Relaxed surfaces of BaAlON (Pbca)

Miller indices refer to the conventional cell with roughly a = 5.5 Å, b = 11.1 Å, c = 15.7 Å. A slab's termination, or an adsorbate's site, needn't be the most stable one. Unless it was free, the lattice is the bulk crystal's, which may come from another functional.

A (101) slab (48 Al, 48 Ba, 48 N and 48 O atoms), relaxed in r2SCAN+rVV10 with the first 78 atoms held:
192
Lattice="11.4165 0 0 0 16.9021 0 0 0 30.6943" pbc="T T F"
Al 2.709 6.425 12.207
O 8.931 14.203 12.296
N 6.773 6.906 12.394
Al 5.623 8.351 12.514
Al 11.331 8.359 12.488
N 3.883 7.773 12.648
Ba 8.403 10.454 12.721
Ba 3.013 16.69 12.937
N 7.533 2.469 13.009
Al 5.794 1.891 13.143
Al 0.086 1.882 13.17
N 4.644 3.335 13.263
O 2.486 12.941 13.361
Al 8.708 3.816 13.451
O 11.128 0.165 13.625
N 1.825 2.266 13.622
O 2.486 5.31 13.633
Ba 2.695 10.171 13.576
Ba 5.549 12.171 13.758
Ba 11.258 12.168 13.766
N 10.352 3.114 13.934
O 5.997 9.458 13.903
Al 3 3.612 14.07
Al 8.708 14.249 14.106
N 4.644 14.747 14.242
O 0.289 8.402 14.273
Ba 5.549 5.692 14.41
Ba 11.258 5.69 14.418
O 8.194 12.55 14.543
O 5.42 0.793 14.551
Ba 8.403 7.689 14.6
N 7.533 15.594 14.554
Al 3 14.044 14.725
O 8.194 4.92 14.815
N 10.352 14.525 14.913
Al 0.086 15.969 15.033
Al 5.794 15.978 15.006
Ba 8.722 1.171 15.239
N 1.825 15.391 15.167
Ba 2.695 7.406 15.455
N 9.591 10.087 15.528
Al 5.623 9.501 15.688
Al 11.331 9.51 15.662
N 1.065 10.954 15.782
O 3.223 3.657 15.88
Al 8.417 11.435 15.969
Ba 3.013 0.888 16.094
O 5.997 7.784 16.144
N 3.883 9.885 16.14
O 3.223 12.929 16.151
Ba 0.159 2.887 16.276
Ba 5.867 2.884 16.285
O 11.128 0.174 16.422
N 6.773 10.732 16.452
Al 8.417 4.965 16.624
Al 2.709 11.23 16.589
N 1.065 5.463 16.76
O 5.42 16.021 16.791
Ba 0.159 13.311 16.928
Ba 5.867 13.308 16.937
O 8.931 3.266 17.062
N 9.591 6.31 17.073
O 0.289 8.411 17.069
Ba 8.722 15.307 17.119
Al 2.709 4.76 17.244
O 8.931 12.538 17.333
N 6.773 5.241 17.431
Al 11.331 6.694 17.525
Al 5.623 6.686 17.551
N 3.883 6.108 17.685
Ba 8.403 8.789 17.757
N 7.533 0.804 18.046
Ba 3.013 15.025 17.974
Al 0.086 0.217 18.207
Al 5.794 0.226 18.18
N 4.644 1.67 18.3
O 2.486 11.276 18.398
Al 8.708 2.151 18.488
Ba 2.974 1.193 7.921
Ba 8.95 1.705 8.026
O 0.123 1.804 8.418
O 2.675 14.2 8.444
Al 0.479 3.539 8.466
Al 5.927 3.629 8.512
Ba 5.866 13.942 8.546
Ba 2.823 11.727 8.649
N 7.688 3.715 8.703
N 2.189 3.798 8.74
Ba 0.145 14.003 8.683
N 10.604 4.721 8.842
N 4.986 5.078 8.76
O 2.787 7.02 8.822
O 5.513 11.198 8.801
O 5.264 2.058 8.917
Al 8.859 4.981 9.104
Ba 0.226 7.359 9.112
Ba 5.746 7.359 9.125
Al 3.2 5.303 9.161
O 0.634 10.169 9.208
N 4.732 16.099 9.194
Ba 8.139 10.271 9.311
O 8.427 14.037 9.385
Al 8.768 15.728 9.482
N 7.548 0.082 9.602
Al 3.104 15.449 9.695
N 10.445 16.226 9.672
Al 5.779 0.548 9.791
O 8.32 6.537 9.756
Al 0.274 0.684 9.875
N 1.931 16.856 10.03
Ba 2.779 8.963 10.504
Al 0.048 11.146 10.603
Al 5.478 11.189 10.605
N 9.665 11.643 10.642
N 1.037 12.732 10.757
Al 8.509 13.046 10.925
O 3.209 5.232 10.978
O 5.969 9.456 11.047
Ba 3.152 2.607 11.071
N 3.802 11.506 11.233
N 6.816 12.347 11.196
O 11.292 1.738 11.323
O 3.309 14.575 11.258
Ba 0.095 4.504 11.401
Ba 6.196 4.5 11.372
O 5.458 0.898 11.605
Al 8.453 6.742 11.602
Al 2.689 12.923 11.589
N 1.039 7.107 11.697
Ba 8.793 0.635 11.94
Ba 5.969 15.027 11.941
O 8.955 5.009 12.049
O 0.397 10.066 12.04
Ba 0.081 15.032 11.969
N 9.559 8.054 12.181
N 1.857 0.523 18.514
O 2.461 3.568 18.645
Ba 11.335 10.447 18.725
O 11.019 15.413 18.655
Ba 2.623 7.942 18.755
Ba 5.447 10.452 18.754
N 10.378 1.47 18.997
Al 2.963 1.835 19.092
O 5.958 7.679 19.089
Al 8.727 12.556 19.105
Ba 5.22 4.077 19.323
Ba 11.322 4.072 19.293
O 0.124 6.839 19.371
O 8.108 10.904 19.436
N 4.601 13.132 19.499
N 7.614 13.973 19.462
Ba 8.264 5.97 19.623
O 5.447 16.023 19.647
O 8.208 3.345 19.716
Al 2.907 12.433 19.769
N 10.38 12.747 19.937
N 1.751 13.836 20.052
Al 5.938 14.29 20.09
Al 11.369 14.333 20.091
Ba 8.637 16.516 20.19
N 9.485 8.623 20.664
Al 11.143 7.893 20.819
O 3.097 2.04 20.938
Al 5.638 8.028 20.904
N 0.971 9.253 21.023
Al 8.312 10.03 20.999
N 3.869 8.494 21.092
Al 2.649 9.751 21.212
O 2.99 11.442 21.31
Ba 3.278 15.208 21.383
Al 8.217 3.274 21.533
N 6.684 9.38 21.5
O 10.782 15.31 21.487
Ba 5.67 1.218 21.569
Ba 11.19 1.218 21.582
Al 2.558 3.596 21.59
O 6.152 6.519 21.777
O 8.63 1.557 21.872
N 6.43 3.499 21.934
N 0.813 3.855 21.853
O 5.904 14.281 21.893
N 9.228 4.779 21.954
N 3.729 4.862 21.991
Ba 11.271 11.476 22.012
Ba 8.594 13.752 22.045
Ba 5.551 11.537 22.148
Al 5.489 4.948 22.182
Al 10.938 5.038 22.228
O 11.294 6.773 22.276
O 8.742 11.279 22.25
Ba 2.466 6.872 22.669
Ba 8.443 7.384 22.773

A (102) slab (48 Al, 48 Ba, 48 N and 48 O atoms), relaxed in r2SCAN+rVV10 with the first 68 atoms held:
192
Lattice="11.4165 0 0 0 19.2382 0 0 0 28.8964" pbc="T T F"
O 8.194 1.591 12.146
O 8.931 11.21 12.146
Ba 2.695 6.984 12.325
Ba 3.013 16.603 12.325
O 0.289 5.094 12.535
O 5.997 6.209 12.455
O 5.42 14.713 12.535
O 11.128 15.828 12.455
Ba 8.403 4.319 12.664
Ba 8.722 13.939 12.664
O 3.223 0.093 12.843
O 2.486 9.712 12.843
Ba 5.549 8.865 13.024
Ba 11.258 8.861 13.032
Ba 0.159 18.485 13.024
Ba 5.867 18.48 13.032
Ba 2.695 3.823 13.415
Ba 3.013 13.442 13.415
Al 8.417 1.161 13.904
O 8.194 9.026 13.882
Al 8.708 10.78 13.904
O 8.931 18.645 13.882
N 1.065 1.606 14.166
O 5.997 4.007 14.178
Al 5.623 5.783 14.188
Al 11.331 5.799 14.165
N 9.591 6.391 14.187
N 4.644 11.225 14.166
O 11.128 13.626 14.178
Al 0.086 15.402 14.188
Al 5.794 15.418 14.165
N 7.533 16.011 14.187
Al 2.709 0.801 14.449
Al 3 10.42 14.449
N 9.591 2.342 14.689
N 3.883 6.036 14.725
N 1.065 7.161 14.659
N 7.533 11.961 14.689
N 1.825 15.655 14.725
N 4.644 16.78 14.659
N 6.773 1.216 14.755
N 10.352 10.835 14.755
Al 8.417 7.576 14.966
Al 8.708 17.195 14.966
N 3.883 1.986 15.227
Al 5.623 2.579 15.249
Al 11.331 2.594 15.226
O 0.289 4.37 15.236
N 6.773 6.772 15.248
N 1.825 11.605 15.227
Al 0.086 12.198 15.249
Al 5.794 12.213 15.226
O 5.42 13.989 15.236
N 10.352 16.391 15.248
Al 2.709 7.216 15.51
O 3.223 8.971 15.533
Al 3 16.836 15.51
O 2.486 18.59 15.533
Ba 8.403 4.555 15.999
Ba 8.722 14.174 15.999
Ba 0.159 9.136 16.383
Ba 5.867 9.131 16.39
Ba 11.258 18.75 16.39
Ba 5.549 18.755 16.383
O 8.931 8.284 16.571
O 8.194 17.903 16.571
Ba 2.695 4.058 16.751
Ba 3.013 13.677 16.751
Ba 2.883 0.274 8.019
O 5.503 9.424 8.043
Ba 2.826 9.893 8.019
O 0.205 19.043 8.043
Ba 7.858 8.304 8.115
O 0.774 8.407 8.107
Ba 9.267 17.923 8.115
O 4.934 18.026 8.107
Ba 11.275 2.45 8.524
O 3.158 2.769 8.474
Ba 5.849 12.069 8.524
O 2.55 12.388 8.474
Ba 5.69 2.3 8.614
Ba 0.018 11.92 8.614
Ba 2.346 6.463 8.807
Ba 3.362 16.083 8.807
O 8.734 2.332 9.291
O 8.39 11.951 9.291
Al 8.365 3.996 9.735
Al 11.403 8.755 9.675
Al 8.759 13.615 9.735
Al 5.721 18.375 9.675
N 1.044 4.386 9.752
O 6.062 7.105 9.782
Al 5.418 8.827 9.762
N 9.579 9.191 9.791
N 4.665 14.005 9.752
O 11.063 16.724 9.782
Al 0.291 18.446 9.762
N 7.546 18.81 9.791
Al 2.715 3.609 10.011
Al 2.994 13.228 10.011
N 6.684 4.181 10.246
N 10.441 13.8 10.246
N 4.776 0.585 10.386
N 9.587 5.057 10.426
N 3.719 8.881 10.391
N 0.932 10.204 10.386
N 7.537 14.676 10.426
N 1.989 18.501 10.391
Al 8.648 0.891 10.489
Al 8.477 10.511 10.489
N 10.372 0.209 10.618
N 6.753 9.829 10.618
Al 5.557 5.603 10.714
O 0.318 7.219 10.663
Al 0.151 15.222 10.714
O 5.39 16.838 10.663
N 3.849 4.898 10.762
Al 11.35 5.452 10.758
N 1.86 14.517 10.762
Al 5.774 15.071 10.758
Al 3.085 0.539 11.133
Al 2.623 10.158 11.133
O 2.513 2.261 11.218
O 3.196 11.88 11.218
Ba 8.401 7.425 11.474
Ba 8.724 17.044 11.474
Ba 11.299 2.433 11.983
Ba 5.5 2.523 12.023
Ba 0.209 12.142 12.023
Ba 5.826 12.052 11.983
O 6.087 3.154 16.929
O 11.038 12.773 16.929
O 0.235 2.219 17.03
O 5.474 11.838 17.03
Ba 8.384 1.441 17.071
Ba 8.741 11.06 17.071
O 2.697 6.767 17.346
O 3.011 16.387 17.346
Ba 5.49 5.895 17.434
Ba 11.367 5.966 17.439
Ba 0.219 15.514 17.434
Ba 5.758 15.585 17.439
O 7.998 6.248 18.353
Al 8.712 7.909 18.373
O 9.127 15.867 18.353
Al 8.412 17.528 18.373
Ba 2.602 1.117 18.578
N 9.602 3.677 18.573
Ba 3.106 10.736 18.578
N 7.522 13.297 18.573
Al 5.678 2.909 18.72
Al 11.278 2.955 18.685
Al 0.03 12.528 18.72
Al 5.846 12.574 18.685
N 4.832 8.263 18.887
N 0.876 17.882 18.887
O 6.072 1.138 18.988
N 3.944 3.412 18.952
Al 3.106 7.518 19.029
N 7.745 9.347 18.989
O 11.053 10.757 18.988
N 1.764 13.031 18.952
Al 2.603 17.137 19.029
N 9.38 18.966 18.989
N 10.398 7.796 19.112
N 6.727 17.415 19.112
N 1.069 4.295 19.193
N 4.639 13.914 19.193
Al 8.409 4.808 19.379
Al 0.124 9.117 19.435
Al 6.04 9.458 19.444
Al 8.716 14.428 19.379
Al 5.584 18.736 19.435
Al 11.085 19.078 19.444
N 1.83 8.732 19.459
N 3.878 18.351 19.459
N 6.832 3.91 19.691
Al 2.774 4.516 19.69
N 10.293 13.529 19.691
Al 2.935 14.135 19.69
O 0.067 1.514 19.772
O 5.641 11.133 19.772
O 3.339 6.095 20.143
O 2.37 15.714 20.143
Ba 8.493 1.909 20.448
Ba 8.632 11.528 20.448
Ba 6.083 5.978 20.883
Ba 11.105 6.023 20.941
Ba 6.02 15.642 20.941
Ba 11.042 15.598 20.883
O 8.777 5.459 20.999
O 8.348 15.078 20.999

A (100) slab (32 Al, 32 Ba, 32 N and 32 O atoms), relaxed in r2SCAN+rVV10 with the first 60 atoms held:
128
Lattice="11.4165 0 0 0 16.048 0 0 0 25.7281" pbc="T T F"
O 3.223 0.432 10.915
O 2.486 8.456 10.915
Ba 8.722 2.994 11.087
Ba 8.403 11.018 11.087
N 7.533 5.563 11.215
N 4.644 6.465 11.185
Al 8.708 6.981 11.212
N 9.591 13.587 11.215
N 1.065 14.489 11.185
Al 8.417 15.005 11.212
Ba 0.159 1.039 11.533
Ba 5.867 1.039 11.542
Al 5.794 5.056 11.524
Ba 5.549 9.063 11.533
Ba 11.258 9.063 11.542
Al 11.331 13.08 11.524
Al 0.086 5.056 11.552
Al 5.623 13.08 11.552
N 1.825 5.563 11.86
N 10.352 6.465 11.891
Al 3 6.981 11.864
N 3.883 13.587 11.86
N 6.773 14.489 11.891
Al 2.709 15.005 11.864
Ba 3.013 2.994 11.988
Ba 2.695 11.018 11.988
O 8.931 0.432 12.16
O 8.194 8.456 12.16
O 11.128 3.569 12.523
O 5.997 11.593 12.523
O 5.42 4.455 13.205
O 0.289 12.479 13.205
O 3.223 7.592 13.568
O 2.486 15.616 13.568
Ba 8.722 5.03 13.74
Ba 8.403 13.054 13.74
N 4.644 1.559 13.837
N 1.065 9.583 13.837
Al 8.708 1.043 13.864
N 7.533 2.461 13.868
Al 8.417 9.067 13.864
N 9.591 10.485 13.868
Al 0.086 2.968 14.204
Al 5.794 2.968 14.176
Ba 0.159 6.985 14.186
Ba 5.867 6.985 14.195
Al 5.623 10.992 14.204
Al 11.331 10.992 14.176
Ba 5.549 15.009 14.186
Ba 11.258 15.009 14.195
Al 3 1.043 14.517
N 10.352 1.559 14.543
N 1.825 2.461 14.513
Al 2.709 9.067 14.517
N 6.773 9.583 14.543
N 3.883 10.485 14.513
Ba 3.013 5.03 14.641
Ba 2.695 13.054 14.641
O 8.931 7.592 14.813
O 8.194 15.616 14.813
Ba 0.195 7.764 7.964
Ba 5.513 15.788 7.964
O 5.759 4.745 8.185
O 11.366 12.769 8.185
O 2.809 7.477 8.338
O 2.899 15.501 8.338
Ba 8.262 5.044 8.502
Ba 8.863 13.068 8.502
N 4.6 1.746 8.61
Ba 5.318 7.253 8.586
N 1.109 9.77 8.61
Ba 0.39 15.277 8.586
Al 8.65 1.106 8.821
N 7.475 2.411 8.842
Al 8.475 9.13 8.821
N 9.65 10.435 8.842
Al 5.754 3.099 8.913
Al 11.37 11.123 8.913
N 10.351 1.534 9.047
N 6.774 9.558 9.047
Al 0.12 2.871 9.118
Al 5.588 10.895 9.118
Al 3.046 1.045 9.226
Al 2.662 9.069 9.226
Ba 2.993 4.923 9.265
Ba 2.716 12.947 9.265
O 8.91 7.524 9.379
O 8.215 15.548 9.379
N 1.751 2.338 9.464
N 3.957 10.362 9.464
O 11.044 4.414 9.787
O 6.081 12.438 9.787
O 5.39 3.549 10.642
O 0.318 11.573 10.642
O 11.098 4.475 15.086
O 6.027 12.499 15.086
O 5.335 3.61 15.941
O 0.373 11.634 15.941
O 3.202 0.5 16.349
N 7.459 5.686 16.264
O 2.506 8.524 16.349
N 9.665 13.71 16.264
Ba 8.701 3.101 16.463
Al 8.754 6.979 16.502
Ba 8.424 11.125 16.463
Al 8.37 15.003 16.502
Al 5.828 5.153 16.61
Al 11.296 13.177 16.61
N 4.643 6.49 16.681
N 1.066 14.514 16.681
Al 0.046 4.925 16.815
Al 5.662 12.949 16.815
N 1.767 5.613 16.886
Al 2.942 6.918 16.907
N 3.942 13.637 16.886
Al 2.767 14.942 16.907
Ba 11.026 0.771 17.142
N 10.308 6.278 17.118
Ba 6.098 8.795 17.142
N 6.817 14.301 17.118
Ba 2.554 2.98 17.226
Ba 3.155 11.004 17.226
O 8.518 0.547 17.39
O 8.607 8.571 17.39
O 0.05 3.279 17.543
O 5.658 11.303 17.543
Ba 5.904 0.26 17.764
Ba 11.221 8.284 17.764
